Relaxed point defects in Sr3Ca4O9 (I4/mmm)

Each is one defect in a periodic cell, named by the atoms that it adds and removes. Nearby atoms may have rearranged, and its site needn't be the most stable one. Unless it was free, the lattice is the bulk crystal's, which may come from another functional.

One interstitial Ca atom (Ca33O72Sr24, charge +1, atomic moments summing to 0.9 μB), loosely relaxed in r2SCAN:
129
Lattice="6.9601 -6.9601 0 6.9601 6.9601 0 5.2201 1.74 19.0316" pbc="T T T"
O 8.683 -5.236 0.007
Sr 6.951 -3.488 0.008
O 5.209 -1.756 -0.001
Sr 3.47 -0.014 0.038
O 5.212 1.729 0.015
Sr 10.429 3.464 0.005
O 8.692 5.204 0.009
Sr 6.949 6.939 0
Ca 12.161 -1.768 2.429
O 10.418 -0.012 2.446
Ca 12.172 1.729 2.445
Ca 8.679 -5.253 2.472
O 6.952 -3.506 2.517
O 10.417 -3.524 2.466
Ca 5.217 -1.771 2.491
Ca 8.673 -1.766 2.45
O 3.474 -0.032 2.541
O 6.938 -0.02 2.5
O 13.916 -0.03 2.487
Ca 5.205 1.712 2.488
Ca 8.685 1.72 2.452
O 6.96 3.448 2.49
O 10.427 3.465 2.506
Ca 8.692 5.199 2.499
Ca 10.35 -3.547 4.747
O 12.162 -1.775 4.714
Ca 10.389 0.008 4.704
O 12.186 1.701 4.743
Ca 6.945 -3.507 4.842
O 8.69 -1.76 4.754
Ca 6.95 -0.074 4.801
Ca 3.489 -0.032 4.826
Ca 13.903 0.015 4.766
O 8.689 1.712 4.829
Ca 6.976 3.414 4.757
Ca 10.495 3.436 4.799
O 8.661 -5.285 4.853
O 5.22 -1.774 4.859
O 5.229 1.701 4.854
O 8.706 5.18 4.882
O 10.48 0.082 6.949
O 10.279 -3.583 6.965
O 6.872 3.531 7.043
O 6.921 -3.547 7.129
Sr 11.974 -1.736 7.056
O 3.531 -0.05 7.104
O 7.01 -0.125 7.08
O 13.92 -0.043 7.093
O 10.514 3.401 7.063
Sr 8.747 1.621 7.417
Sr 8.746 5.161 7.512
Sr 5.177 1.755 7.633
Sr 8.708 -5.256 7.668
Sr 5.256 -1.786 7.725
Sr 8.787 -1.849 7.944
Sr 12.205 1.642 7.998
O 10.396 -0.014 8.443
O 7.377 3.207 8.403
O 13.693 -0.488 8.504
O 10.477 3.484 8.539
O 7.048 -3.563 8.616
O 3.396 -0.005 8.587
O 6.921 0.018 8.558
O 11.063 -3.195 8.894
Ca 13.035 -2.552 9.633
O 15.623 1.731 10.447
O 12.148 5.302 10.393
O 8.691 -1.706 10.483
O 12.182 1.824 10.483
O 5.41 2.082 10.546
O 8.267 5.05 10.533
O 12.043 -0.998 10.703
O 8.618 1.764 10.659
Sr 10.395 3.532 10.989
Sr 6.91 0.018 11.073
Sr 10.419 6.998 11.174
Sr 10.38 -3.442 11.311
Sr 13.87 3.507 11.28
Sr 10.274 0.086 11.614
Sr 13.949 0.111 11.584
O 12.318 -1.906 11.854
O 15.707 1.816 11.938
O 12.114 5.233 11.884
O 8.759 5.267 11.933
O 8.587 -1.715 11.965
O 5.194 1.663 11.968
O 12.118 1.823 11.962
Sr 7.09 3.319 12.023
O 8.916 1.916 12.125
O 13.903 0.017 14.135
O 10.443 -3.457 14.166
Ca 8.639 -1.747 14.235
O 6.956 0.031 14.225
O 10.432 -0.011 14.177
Ca 12.149 1.821 14.227
Ca 15.665 1.774 14.214
O 13.902 3.493 14.162
Ca 12.166 5.222 14.182
O 10.425 6.968 14.179
Ca 12.132 -1.714 14.264
Ca 5.169 1.675 14.268
O 6.952 3.478 14.31
O 10.426 3.508 14.303
Ca 8.774 5.243 14.268
Ca 8.74 1.701 14.362
Ca 10.433 -3.478 16.548
O 8.689 -1.749 16.52
O 12.165 -1.728 16.531
Ca 13.916 0.005 16.528
O 5.194 1.73 16.533
O 12.174 1.732 16.516
O 15.652 1.75 16.49
Ca 13.903 3.48 16.538
O 8.687 5.232 16.533
O 12.179 5.226 16.506
Ca 6.943 -0.016 16.572
Ca 10.436 -0.013 16.579
O 8.7 1.722 16.593
Ca 6.942 3.478 16.6
Ca 10.447 3.486 16.595
Ca 10.428 6.951 16.562
Sr 15.643 -1.754 19.026
O 13.906 -0.01 18.991
Sr 12.168 1.725 19.029
Sr 15.648 1.731 19.001
O 13.906 3.469 19.01
O 17.393 3.469 18.997
Sr 12.173 5.212 19.029
O 10.426 6.945 19.003

One interstitial O atom (Ca32O73Sr24, charge -2), relaxed in r2SCAN:
129
Lattice="6.9601 -6.9601 0 6.9601 6.9601 0 5.2201 1.74 19.0316" pbc="T T T"
O 5.223 -5.22 0.005
O 8.696 -5.221 0.01
Sr 3.478 -3.476 -0.001
Sr 6.964 -3.474 -0.001
Sr 10.432 -3.477 -0.002
O 8.7 -1.738 -0.001
Sr 3.477 -0.002 0.001
Sr 6.963 -0.002 0
O 8.701 1.739 0.004
Sr 6.967 3.484 0.001
Sr 6.963 6.954 0.002
Ca 8.695 -5.214 2.519
O 6.96 -3.474 2.505
O 10.418 -3.475 2.507
Ca 5.216 -1.731 2.478
Ca 8.696 -1.739 2.523
Ca 12.176 -1.75 2.474
O 3.468 0.007 2.5
O 6.965 0.005 2.499
O 10.429 0 2.497
O 13.924 -0.002 2.5
Ca 8.697 1.745 2.522
Ca 12.175 1.741 2.479
Ca 5.216 1.758 2.473
O 6.976 3.484 2.508
O 10.432 3.486 2.506
Ca 8.695 5.221 2.521
O 12.178 -1.754 4.735
O 5.217 1.762 4.736
Ca 6.917 -3.479 4.831
O 5.217 -1.734 4.763
Ca 3.521 0.023 4.823
Ca 6.913 0.017 4.823
Ca 10.483 -0.009 4.821
Ca 13.872 -0.013 4.824
O 12.177 1.742 4.762
Ca 10.474 3.487 4.832
O 8.682 -5.222 4.852
Ca 10.469 -3.473 4.869
O 8.682 -1.731 4.853
O 8.712 1.738 4.854
Ca 6.921 3.483 4.871
O 8.712 5.229 4.851
O 3.566 0.026 7.05
O 6.896 -3.479 7.079
O 10.47 -3.478 7.143
O 6.873 0.029 7.05
O 10.528 -0.025 7.05
O 13.832 -0.023 7.052
O 6.928 3.483 7.144
O 10.502 3.481 7.079
Sr 8.662 -5.278 7.556
Sr 8.661 -1.677 7.557
Sr 8.737 1.683 7.555
Sr 8.736 5.282 7.556
Sr 5.221 -1.686 7.922
Sr 12.18 1.693 7.925
Sr 12.18 -1.762 8.083
Sr 5.218 1.764 8.079
O 9.81 -3.477 8.479
O 3.39 -0.011 8.532
O 7.05 -0.01 8.533
O 10.351 0.019 8.532
O 14.008 0.017 8.534
O 7.59 3.481 8.479
O 6.883 -3.475 8.562
O 10.518 3.488 8.561
O 5.221 3.48 9.516
O 8.69 -1.653 10.498
O 8.719 1.649 10.499
O 15.648 1.648 10.499
O 12.186 1.815 10.47
O 12.184 5.142 10.471
O 8.717 5.306 10.499
O 12.184 -1.11 10.552
O 5.221 1.108 10.551
Sr 10.465 -3.483 10.952
Sr 6.938 3.478 10.952
Sr 10.394 3.478 11.108
Sr 13.972 3.479 11.111
Sr 7.023 -0.04 11.472
Sr 10.384 0.035 11.474
Sr 13.984 0.036 11.477
Sr 10.38 6.92 11.476
O 12.182 -1.772 11.887
O 5.222 1.767 11.887
O 8.728 -1.828 11.98
O 8.677 1.826 11.981
O 12.183 1.799 11.952
O 15.688 1.826 11.981
O 8.676 5.129 11.981
O 12.182 5.156 11.953
Ca 8.718 -1.787 14.207
Ca 12.183 -1.78 14.161
O 6.969 -0.018 14.176
O 10.439 0.012 14.177
O 13.93 0.011 14.178
Ca 5.227 1.77 14.162
Ca 8.691 1.782 14.208
Ca 12.187 1.774 14.199
Ca 15.683 1.78 14.208
Ca 8.688 5.171 14.208
Ca 12.182 5.177 14.201
O 10.439 6.941 14.177
O 10.462 -3.484 14.296
O 6.946 3.477 14.296
O 10.442 3.476 14.267
O 13.927 3.476 14.266
O 8.706 -1.736 16.53
O 12.184 -1.724 16.522
Ca 6.963 -0.004 16.506
Ca 10.446 -0.002 16.508
Ca 13.925 -0.005 16.508
O 5.225 1.717 16.524
O 8.7 1.73 16.532
O 12.187 1.732 16.524
O 15.667 1.73 16.53
O 8.701 5.223 16.531
O 12.185 5.221 16.527
Ca 10.446 6.957 16.509
Ca 10.46 -3.484 16.558
Ca 6.95 3.476 16.558
Ca 10.443 3.475 16.551
Ca 13.928 3.477 16.551
O 6.961 0 19.029
O 10.441 0.001 19.025
Sr 15.659 1.735 19.029
O 10.441 3.485 19.024
O 10.44 6.955 19.02

One interstitial O atom (Ca32O73Sr24, charge -4), relaxed in r2SCAN:
129
Lattice="6.9601 -6.9601 0 6.9601 6.9601 0 5.2201 1.74 19.0316" pbc="T T T"
Sr 6.976 -3.481 0.034
Sr 10.423 -3.482 0.038
Sr 3.489 0.016 0.016
Sr 6.963 0.012 0.027
Sr 10.453 -0.015 0.015
Sr 6.985 3.484 0.02
Sr 10.429 3.485 0.01
Sr 6.951 6.948 0.007
O 7.446 3.503 2.334
O 9.952 -3.468 2.359
Ca 8.644 -5.225 2.538
O 6.864 -3.48 2.524
Ca 5.221 -1.745 2.529
Ca 8.635 -1.717 2.535
O 3.481 0.01 2.529
O 6.947 0 2.525
O 10.444 0.005 2.521
O 13.897 0.025 2.502
Ca 8.753 1.733 2.494
Ca 12.169 1.763 2.533
O 10.54 3.496 2.465
Ca 8.752 5.254 2.514
Ca 12.174 -1.687 2.586
Ca 5.219 1.67 2.561
O 5.231 3.461 3.609
Ca 10.423 -3.486 4.797
O 5.244 -1.77 4.814
O 8.687 1.715 4.78
Ca 7.015 3.457 4.765
Ca 10.43 3.494 4.829
O 8.63 5.305 4.829
O 8.686 -5.214 4.87
Ca 6.962 -3.448 4.851
O 8.676 -1.727 4.869
Ca 3.48 -0.047 4.901
Ca 6.952 -0.025 4.929
Ca 10.381 0.037 4.883
Ca 13.898 0.065 4.85
O 12.182 1.814 4.856
O 12.149 -1.352 5.162
O 5.195 1.376 5.212
O 10.222 3.671 6.946
O 6.945 -3.416 7.11
O 10.368 -3.443 7.111
O 13.989 0.135 7.112
O 6.888 3.473 7.079
O 3.507 0.022 7.202
O 10.377 0.059 7.155
O 7.219 0.173 7.239
Sr 12.158 1.778 7.548
Sr 8.616 5.253 7.518
Sr 12.158 -1.683 7.631
Sr 5.276 1.677 7.665
Sr 8.728 -5.204 7.842
Sr 8.661 -1.706 7.818
Sr 5.018 -1.929 7.922
Sr 8.871 1.943 7.921
O 7.048 -3.51 8.588
O 10.56 -3.519 8.589
O 6.742 -0.189 8.612
O 10.368 -0.091 8.631
O 13.802 0.028 8.592
O 7.002 3.552 8.563
O 10.221 6.797 8.662
O 10.896 3.045 9.083
O 11.732 2.21 10.003
O 5.182 1.764 10.423
O 8.521 -1.956 10.478
O 12.227 -1.673 10.456
O 15.618 1.647 10.46
O 8.625 1.686 10.468
O 8.769 5.151 10.51
O 12.159 5.294 10.503
Sr 10.632 0.186 11.122
Sr 13.73 3.291 11.138
Sr 6.957 3.474 11.13
Sr 10.422 -3.431 11.166
Sr 7.007 -0.05 11.218
Sr 10.448 6.957 11.24
Sr 13.971 -0.052 11.411
Sr 10.463 3.468 11.518
O 12.199 -1.827 11.941
O 8.92 -1.538 11.863
O 5.253 1.712 11.914
O 15.728 1.814 11.935
O 8.675 1.758 11.951
O 8.698 5.196 12.002
O 12.24 5.21 11.981
O 12.393 1.501 12.109
O 10.453 -3.488 14.195
Ca 8.722 -1.747 14.159
Ca 12.179 -1.74 14.193
O 13.995 -0.068 14.24
O 6.972 -0.003 14.194
Ca 5.231 1.745 14.171
Ca 8.703 1.705 14.206
Ca 12.204 1.708 14.219
Ca 15.667 1.745 14.193
O 6.963 3.459 14.219
O 10.446 3.478 14.205
O 13.961 3.502 14.232
Ca 8.703 5.199 14.238
Ca 12.225 5.224 14.215
O 10.458 6.955 14.185
O 10.427 -0.024 14.271
Ca 10.451 -3.484 16.534
O 12.184 -1.751 16.517
O 8.717 -1.749 16.506
Ca 6.982 -0.003 16.532
O 5.216 1.726 16.495
O 8.717 1.744 16.515
O 15.686 1.727 16.506
Ca 6.957 3.467 16.544
Ca 13.942 3.474 16.546
O 8.718 5.201 16.527
O 12.193 5.221 16.502
Ca 10.45 6.95 16.535
Ca 10.448 -0.01 16.564
Ca 13.931 -0.01 16.557
O 12.19 1.737 16.566
Ca 10.459 3.475 16.552
O 6.984 0.04 18.917
O 13.905 0.025 18.946
O 6.938 3.45 18.94
O 13.95 3.451 18.937
O 10.443 -3.477 18.982
O 10.445 0.002 19.003
O 10.445 3.491 19.011
O 10.442 6.946 18.989

One interstitial O atom (Ca32O73Sr24, charge -1, atomic moments summing to 0.9 μB), relaxed in r2SCAN:
129
Lattice="6.9601 -6.9601 0 6.9601 6.9601 0 5.2201 1.74 19.0316" pbc="T T T"
O 8.696 -5.218 0
Sr 6.964 0 -0.001
Sr 6.962 3.483 0
Ca 8.695 -5.215 2.517
O 6.962 -3.473 2.509
O 10.425 -3.475 2.519
Ca 5.215 -1.737 2.485
Ca 8.695 -1.737 2.518
Ca 12.175 -1.743 2.491
O 3.469 0.006 2.508
O 6.962 0.004 2.51
O 10.431 0.004 2.509
O 13.92 0.001 2.508
Ca 8.694 1.745 2.514
Ca 12.174 1.748 2.483
Ca 5.213 1.752 2.488
O 6.965 3.484 2.519
O 10.429 3.486 2.511
Ca 8.692 5.222 2.519
Ca 6.926 -3.477 4.834
O 5.215 -1.736 4.79
O 12.175 -1.744 4.797
Ca 3.503 0.012 4.826
Ca 6.929 0.002 4.828
Ca 10.462 0.009 4.827
Ca 13.889 -0.001 4.826
O 12.177 1.744 4.789
O 5.217 1.753 4.795
Ca 10.463 3.485 4.836
O 8.69 -5.219 4.872
Ca 10.454 -3.475 4.857
O 8.692 -1.734 4.871
O 8.7 1.742 4.869
Ca 6.934 3.484 4.858
O 8.703 5.226 4.872
O 6.905 -3.48 7.094
O 10.476 -3.479 7.131
O 3.535 -0.002 7.067
O 6.904 0 7.069
O 10.495 0.004 7.069
O 13.864 0.005 7.067
O 6.923 3.48 7.133
O 10.493 3.479 7.095
Sr 8.675 -5.256 7.632
Sr 8.673 -1.702 7.635
Sr 8.726 1.704 7.633
Sr 8.724 5.258 7.635
Sr 5.219 -1.722 7.913
Sr 12.18 -1.702 7.914
Sr 5.219 1.704 7.916
Sr 12.179 1.724 7.917
O 10.022 -3.48 8.534
O 7.378 3.482 8.536
O 6.949 -3.48 8.578
O 3.411 -0.017 8.555
O 7.029 -0.017 8.557
O 10.371 0.021 8.557
O 13.988 0.021 8.555
O 10.449 3.482 8.58
O 5.221 3.48 9.397
O 8.706 -1.683 10.48
O 12.185 -1.165 10.522
O 5.221 1.163 10.523
O 8.706 1.678 10.48
O 15.666 1.68 10.481
O 12.188 1.811 10.466
O 12.185 5.145 10.465
O 8.706 5.277 10.481
Sr 10.471 -3.482 11.086
Sr 6.935 3.478 11.084
Sr 10.413 3.478 11.165
Sr 13.956 3.479 11.167
Sr 7.016 -0.046 11.436
Sr 10.392 0.041 11.44
Sr 13.977 0.042 11.436
Sr 10.39 6.914 11.44
O 12.183 -1.787 11.878
O 5.224 1.784 11.88
O 12.183 1.788 11.949
O 12.183 5.168 11.949
O 8.747 -1.83 11.965
O 8.662 1.828 11.964
O 15.705 1.827 11.966
O 8.66 5.127 11.965
O 10.464 -3.483 14.236
Ca 8.712 -1.774 14.202
Ca 12.185 -1.763 14.162
O 6.971 -0.016 14.16
O 10.438 0.01 14.16
O 13.933 0.01 14.159
Ca 5.227 1.756 14.163
Ca 8.699 1.769 14.202
Ca 12.188 1.766 14.199
Ca 15.679 1.769 14.204
O 6.946 3.477 14.237
O 10.441 3.476 14.232
O 13.928 3.477 14.231
Ca 8.694 5.184 14.204
Ca 12.182 5.185 14.2
O 10.437 6.943 14.159
Ca 10.458 -3.483 16.539
O 8.707 -1.737 16.512
O 12.185 -1.731 16.503
Ca 6.963 -0.002 16.51
Ca 10.45 -0.003 16.513
Ca 13.921 -0.004 16.51
O 5.224 1.724 16.504
O 8.702 1.732 16.512
O 12.185 1.736 16.513
O 15.668 1.73 16.514
Ca 6.953 3.476 16.539
Ca 10.445 3.478 16.543
Ca 13.928 3.477 16.541
O 8.699 5.222 16.514
O 12.186 5.219 16.514
Ca 10.449 6.956 16.512
O 10.443 -3.48 19.027
Sr 8.702 -1.736 19.026
Sr 12.181 -1.735 19.024
Sr 15.657 -1.737 19.029
O 6.96 -0.002 19.027
O 10.441 0.003 19.024
O 13.92 0.001 19.026
Sr 5.224 1.735 19.026
Sr 8.694 1.739 19.027
Sr 15.658 1.737 19.028
O 10.44 3.482 19.026
O 13.922 3.483 19.028
O 10.44 6.958 19.024

One interstitial O atom (Ca32O73Sr24, charge -3, atomic moments summing to 0.9 μB), relaxed in r2SCAN:
129
Lattice="6.9601 -6.9601 0 6.9601 6.9601 0 5.2201 1.74 19.0316" pbc="T T T"
O 5.225 -5.206 0.003
Sr 6.99 -3.481 0.018
O 5.225 -1.753 0.02
O 8.725 -1.749 0.012
Sr 6.97 -0.004 0.009
O 1.761 1.747 0.001
Sr 10.421 3.481 0.002
Sr 6.901 3.479 0.108
Sr 3.588 3.481 0.154
O 5.348 3.478 1.994
Ca 8.638 -5.22 2.538
O 6.88 -3.478 2.544
Ca 5.216 -1.777 2.509
Ca 8.633 -1.722 2.535
O 3.452 -0.017 2.546
O 6.958 -0.023 2.544
O 10.421 0.035 2.541
O 13.901 0.048 2.526
Ca 8.756 1.715 2.51
Ca 12.167 1.799 2.515
O 10.513 3.497 2.484
Ca 8.756 5.27 2.511
O 10 -3.471 2.611
Ca 12.15 -1.491 2.627
Ca 5.199 1.488 2.629
O 7.441 3.499 2.594
Ca 10.412 -3.478 4.836
O 5.238 -1.702 4.814
O 8.688 1.698 4.833
Ca 6.964 3.466 4.813
Ca 10.402 3.5 4.841
O 8.672 -5.23 4.921
Ca 6.952 -3.442 4.861
O 8.666 -1.71 4.911
O 12.158 -1.707 4.918
Ca 3.468 -0.024 4.905
Ca 6.962 -0.007 4.929
Ca 10.372 0.023 4.891
Ca 13.915 0.043 4.859
O 5.203 1.717 4.92
O 12.169 1.744 4.867
O 8.64 5.326 4.86
O 10.222 3.678 6.954
O 10.383 -3.454 7.128
O 6.928 -3.414 7.109
O 10.434 0.003 7.133
O 13.906 0.037 7.091
O 6.88 3.475 7.105
O 3.541 0.043 7.156
O 7.155 0.2 7.214
Sr 12.156 1.776 7.572
Sr 8.645 5.26 7.591
Sr 8.693 -5.219 7.812
Sr 8.641 -1.697 7.823
Sr 12.162 -1.732 7.78
Sr 5.257 1.704 7.821
Sr 8.878 1.925 7.913
Sr 5.017 -1.93 7.972
O 7.045 -3.51 8.585
O 10.496 -3.515 8.613
O 6.746 -0.172 8.606
O 3.338 -0.064 8.628
O 10.382 -0.098 8.612
O 13.827 0.036 8.581
O 7.01 3.534 8.589
O 10.885 3.035 9.088
O 11.727 2.202 10.006
O 5.171 1.793 10.439
O 8.527 -1.945 10.483
O 12.235 -1.678 10.459
O 15.613 1.625 10.462
O 8.606 1.674 10.468
O 8.77 5.16 10.507
O 12.156 5.315 10.508
Sr 10.407 -3.435 11.228
Sr 10.627 0.183 11.151
Sr 13.733 3.29 11.153
Sr 6.976 3.474 11.212
Sr 7.006 -0.054 11.261
Sr 10.447 6.959 11.311
Sr 13.968 -0.051 11.46
Sr 10.469 3.46 11.534
O 12.189 -1.826 11.942
O 8.904 -1.545 11.878
O 5.264 1.715 11.922
O 15.709 1.811 11.938
O 8.688 1.744 11.952
O 8.712 5.196 12
O 12.242 5.197 11.983
O 12.387 1.507 12.117
O 10.458 6.965 14.148
O 10.455 -3.483 14.189
Ca 8.718 -1.747 14.176
Ca 12.185 -1.734 14.207
O 14.004 -0.074 14.243
O 6.967 -0.009 14.191
Ca 8.702 1.696 14.216
Ca 12.21 1.709 14.23
Ca 5.239 1.752 14.188
Ca 15.657 1.756 14.202
O 6.972 3.468 14.207
O 10.448 3.472 14.188
O 13.954 3.51 14.247
Ca 8.715 5.197 14.246
Ca 12.221 5.219 14.226
O 10.43 -0.029 14.276
Ca 10.452 -3.483 16.527
O 8.716 -1.751 16.525
O 12.19 -1.752 16.532
Ca 6.957 -0.018 16.545
O 8.687 1.714 16.514
O 5.245 1.758 16.498
O 15.664 1.758 16.503
Ca 10.461 3.472 16.544
O 8.72 5.202 16.545
O 12.196 5.223 16.523
Ca 10.452 6.953 16.528
Ca 10.448 -0.006 16.562
Ca 13.963 -0.025 16.571
O 12.225 1.697 16.568
Ca 6.99 3.488 16.553
Ca 13.917 3.485 16.562
O 17.407 0.105 18.818
O 10.442 3.372 18.833
Sr 12.185 -5.21 19.016
O 6.951 0.007 19.006
Sr 8.701 1.737 19.019
Sr 15.665 1.743 19.016
O 13.919 3.478 19.023

One interstitial O atom (Ca32O73Sr24, charge +1, atomic moments summing to 0.9 μB), loosely relaxed in r2SCAN:
129
Lattice="6.9601 -6.9601 0 6.9601 6.9601 0 5.2201 1.74 19.0316" pbc="T T T"
O 5.222 -5.215 0.007
O 1.742 -1.737 0.013
O 5.219 -1.733 0.013
O 8.703 -1.735 0.013
O 12.179 -1.737 0.012
O 1.749 1.747 0.018
O 8.691 1.744 0.019
Ca 5.217 1.753 2.308
Ca 8.706 -5.215 2.508
O 6.962 -3.476 2.531
O 10.459 -3.488 2.541
Ca 5.216 -1.735 2.5
Ca 8.697 -1.736 2.456
Ca 12.177 -1.732 2.501
O 3.485 0.005 2.533
O 6.947 0.002 2.532
O 10.432 0.009 2.528
O 13.919 0.009 2.527
Ca 8.683 1.743 2.509
Ca 12.171 1.753 2.486
O 6.93 3.474 2.542
O 10.428 3.486 2.53
Ca 8.69 5.226 2.458
O 5.238 1.386 4.595
Ca 6.936 -3.499 4.837
O 8.701 -1.735 4.828
Ca 10.454 0.037 4.836
Ca 13.903 0.029 4.834
Ca 10.448 3.457 4.838
O 8.694 5.222 4.832
O 8.723 -5.209 4.881
Ca 10.33 -3.354 4.855
O 5.211 -1.766 4.884
O 12.176 -1.689 4.876
Ca 3.363 -0.115 4.855
Ca 7.071 -0.125 4.858
O 8.663 1.75 4.882
O 12.178 1.748 4.874
Ca 7.054 3.602 4.854
O 5.186 2.26 5.655
O 6.984 -3.443 7.107
O 3.497 0.043 7.122
O 6.935 0.045 7.124
O 10.396 0.012 7.105
O 13.951 0.012 7.104
O 7.009 3.532 7.146
O 10.413 3.516 7.107
O 10.385 -3.425 7.15
Sr 5.219 -1.722 7.746
Sr 12.178 -1.718 7.732
Sr 8.707 -5.199 7.772
Sr 8.692 1.761 7.779
Sr 12.177 1.757 7.777
Sr 8.683 -1.707 7.915
Sr 8.712 5.257 7.908
Sr 5.219 1.752 8.095
O 6.937 -3.481 8.595
O 10.444 -3.431 8.629
O 3.485 0 8.615
O 6.958 0.002 8.617
O 10.472 0.024 8.593
O 13.895 0.03 8.592
O 6.95 3.532 8.625
O 10.456 3.483 8.595
O 12.18 -1.756 10.445
O 8.66 1.755 10.437
O 12.184 1.763 10.423
O 15.707 1.756 10.439
O 12.183 5.284 10.443
O 8.699 -1.719 10.454
O 5.224 1.762 10.508
O 8.712 5.239 10.451
Sr 10.449 0.021 11.239
Sr 13.92 0.022 11.232
Sr 10.449 3.497 11.24
Sr 13.919 3.495 11.242
Sr 10.441 -3.451 11.336
Sr 6.965 0.016 11.343
Sr 6.967 3.509 11.334
Sr 10.44 6.975 11.341
O 8.7 -1.718 11.934
O 12.187 -1.693 11.933
O 8.73 1.763 11.924
O 12.183 1.756 11.91
O 15.638 1.761 11.926
O 8.701 5.243 11.932
O 12.184 5.209 11.93
O 5.221 1.766 11.979
O 10.443 -3.47 14.145
O 6.965 0.009 14.14
O 6.972 3.493 14.145
O 10.449 6.974 14.14
Ca 8.711 -1.731 14.189
Ca 12.189 -1.722 14.185
O 10.45 0.011 14.161
O 13.926 0.008 14.162
Ca 8.72 1.746 14.181
Ca 12.192 1.749 14.17
Ca 15.653 1.746 14.184
Ca 5.231 1.753 14.214
O 10.444 3.488 14.154
O 13.931 3.493 14.161
Ca 8.711 5.231 14.186
Ca 12.186 5.213 14.185
Ca 10.443 -3.472 16.514
O 8.705 -1.73 16.495
O 12.186 -1.737 16.494
Ca 6.967 0.004 16.505
Ca 10.451 0.005 16.51
Ca 13.925 0.008 16.506
O 5.227 1.749 16.502
O 8.701 1.742 16.488
O 12.187 1.746 16.488
O 15.669 1.743 16.493
Ca 6.97 3.49 16.512
Ca 10.448 3.483 16.501
Ca 13.931 3.484 16.51
O 8.707 5.23 16.492
O 12.186 5.228 16.491
Ca 10.449 6.969 16.507
Sr 12.18 -5.211 19.021
Sr 8.704 -1.743 19.023
Sr 12.177 -1.738 19.022
Sr 15.653 -1.725 18.998
Sr 8.693 1.735 18.996
Sr 12.187 1.733 18.999
Sr 15.663 1.754 19.019
O 10.44 3.486 19.005
Sr 12.19 5.236 18.998

Sr in place of one O atom (Ca32O71Sr25, charge +2), relaxed in r2SCAN:
128
Lattice="6.9601 -6.9601 0 6.9601 6.9601 0 5.2201 1.74 19.0316" pbc="T T T"
O 1.762 -1.748 0.004
O 5.224 -1.744 0.012
O 5.228 1.748 0.012
O 1.763 1.753 0.001
Ca 8.76 -5.167 2.416
Ca 8.65 -1.786 2.403
Ca 12.19 -1.725 2.449
O 10.398 0.003 2.442
Ca 12.189 1.733 2.447
Ca 8.654 1.79 2.402
Ca 8.761 5.171 2.41
O 6.964 -3.493 2.507
O 10.452 -3.473 2.518
Ca 5.227 -1.753 2.478
O 3.491 0.002 2.529
O 6.946 0.003 2.52
O 14.01 0.002 2.458
Ca 5.227 1.762 2.478
O 6.964 3.499 2.506
O 10.453 3.48 2.515
Ca 9.988 -0.002 4.596
Ca 14.353 0 4.597
Ca 6.967 -3.471 4.832
Ca 10.448 -3.455 4.84
O 8.631 -1.776 4.759
O 12.232 -1.735 4.764
Ca 3.588 0.002 4.812
Ca 6.89 0.004 4.822
O 8.633 1.779 4.761
O 12.231 1.756 4.753
Ca 6.965 3.476 4.831
Ca 10.448 3.459 4.837
O 8.765 -5.211 4.881
O 5.225 -1.744 4.899
O 5.225 1.751 4.899
O 8.766 5.213 4.879
Sr 12.195 0.02 6.219
O 9.988 -0.008 6.934
O 3.468 0.004 7.078
O 6.965 -0.002 7.103
O 6.948 -3.536 7.174
O 10.538 -3.335 7.167
O 10.547 3.324 7.164
O 6.95 3.532 7.171
Sr 5.227 -1.728 7.667
Sr 5.229 1.728 7.676
Sr 8.711 5.234 7.747
Sr 8.708 -5.234 7.752
O 13.907 -0.001 7.777
Sr 8.702 -1.768 7.923
Sr 8.703 1.766 7.912
O 10.645 0.003 8.283
Sr 12.264 -1.967 8.386
Sr 12.268 1.971 8.402
O 10.412 -3.601 8.638
O 3.514 -0.004 8.56
O 6.947 0.001 8.59
O 10.411 3.601 8.633
O 7.032 -3.37 8.664
O 7.035 3.377 8.661
O 5.232 1.87 10.437
O 12.198 5.079 10.44
O 8.834 -1.703 10.482
O 8.838 1.704 10.481
O 15.514 1.728 10.458
O 8.559 5.233 10.461
O 12.181 -1.635 10.613
O 12.183 1.633 10.622
Sr 6.948 -0.001 11.14
Sr 10.439 6.956 11.086
Sr 10.424 -3.507 11.406
Sr 6.98 3.458 11.444
Sr 10.427 3.502 11.415
Sr 13.938 3.498 11.457
Sr 10.426 -0.002 11.601
Sr 13.946 -0.003 11.594
O 5.21 1.665 11.916
O 15.716 1.701 11.939
O 8.756 5.251 11.942
O 12.169 5.295 11.919
O 8.655 -1.713 11.958
O 8.652 1.71 11.958
O 12.179 -1.798 12.059
O 12.179 1.789 12.067
O 10.441 -3.487 14.141
O 6.974 3.476 14.138
O 10.44 3.478 14.148
O 13.932 3.483 14.135
Ca 8.685 -1.74 14.23
O 6.972 -0.005 14.205
O 10.443 -0.001 14.169
O 13.929 -0.005 14.159
Ca 5.226 1.698 14.187
Ca 8.678 1.73 14.232
Ca 15.7 1.73 14.218
Ca 8.745 5.226 14.223
Ca 12.182 5.258 14.191
O 10.444 6.96 14.212
Ca 12.184 -1.77 14.274
Ca 12.188 1.761 14.278
Ca 10.447 -3.496 16.526
O 8.714 -1.745 16.509
O 12.188 -1.749 16.521
Ca 6.967 -0.002 16.539
Ca 10.442 -0.004 16.548
Ca 13.937 -0.003 16.542
O 5.234 1.746 16.492
O 8.716 1.739 16.516
O 12.183 1.74 16.525
O 15.662 1.742 16.495
Ca 6.978 3.469 16.532
Ca 10.448 3.489 16.533
Ca 13.928 3.487 16.533
O 8.706 5.214 16.507
O 12.188 5.213 16.496
Ca 10.457 6.961 16.534
O 10.447 -3.492 19.016
Sr 8.718 -1.751 19.005
Sr 12.177 -1.75 19.004
O 13.916 -0.011 19.01
O 17.411 0.014 19.023
Sr 5.242 1.745 18.998
Sr 8.717 1.745 19.023
Sr 12.178 1.741 19.019
Sr 15.656 1.742 18.994
O 13.915 3.492 19.009
Sr 8.719 5.231 19.006
Sr 12.18 5.231 18.999
